Relaxed surfaces of Ag2WS4 (I-42m)

Miller indices refer to the conventional cell with roughly a = 5.9 Å, c = 9.5 Å. A slab's termination, or an adsorbate's site, needn't be the most stable one. Unless it was free, the lattice is the bulk crystal's, which may come from another functional.

A (001) slab (6 Ag, 12 S and 3 W atoms), relaxed in r2SCAN+rVV10:
21
Lattice="5.8848 0 0 0 5.8848 0 0 0 26.7251" pbc="T T F"
S 4.634 1.25 7.135
S 1.25 4.634 7.135
W 0 0 8.506
Ag 2.942 0 8.527
Ag 0 2.942 8.527
S 1.243 1.243 9.893
S 4.642 4.642 9.893
S 4.189 1.695 11.985
S 1.695 4.189 11.985
Ag 2.942 0 13.363
Ag 0 2.942 13.363
W 2.942 2.942 13.363
S 1.695 1.695 14.74
S 4.189 4.189 14.74
S 4.642 1.243 16.832
S 1.243 4.642 16.832
W 0 0 18.219
Ag 2.942 0 18.198
Ag 0 2.942 18.198
S 1.25 1.25 19.59
S 4.634 4.634 19.59

A (001) slab (10 Ag, 20 S and 5 W atoms), relaxed in r2SCAN+rVV10 with the first 11 atoms held:
35
Lattice="5.8848 0 0 0 5.8848 0 0 0 35.9856" pbc="T T F"
S 1.701 1.701 14.725
S 4.183 4.183 14.725
S 4.644 1.241 16.63
S 1.241 4.644 16.63
W 0 0 17.993
Ag 2.942 0 17.993
Ag 0 2.942 17.993
S 1.241 1.241 19.355
S 4.644 4.644 19.355
S 4.183 1.701 21.261
S 1.701 4.183 21.261
S 4.633 1.252 7.11
S 1.252 4.633 7.11
W 0 0 8.478
Ag 2.942 0 8.501
Ag 0 2.942 8.501
S 1.243 1.243 9.865
S 4.642 4.642 9.865
S 4.193 1.692 11.966
S 1.692 4.193 11.966
Ag 2.942 0 13.347
Ag 0 2.942 13.347
W 2.942 2.942 13.338
Ag 2.942 0 22.639
Ag 0 2.942 22.639
W 2.942 2.942 22.648
S 1.692 1.692 24.019
S 4.193 4.193 24.019
S 4.642 1.243 26.12
S 1.243 4.642 26.12
W 0 0 27.508
Ag 2.942 0 27.485
Ag 0 2.942 27.485
S 1.252 1.252 28.876
S 4.633 4.633 28.876
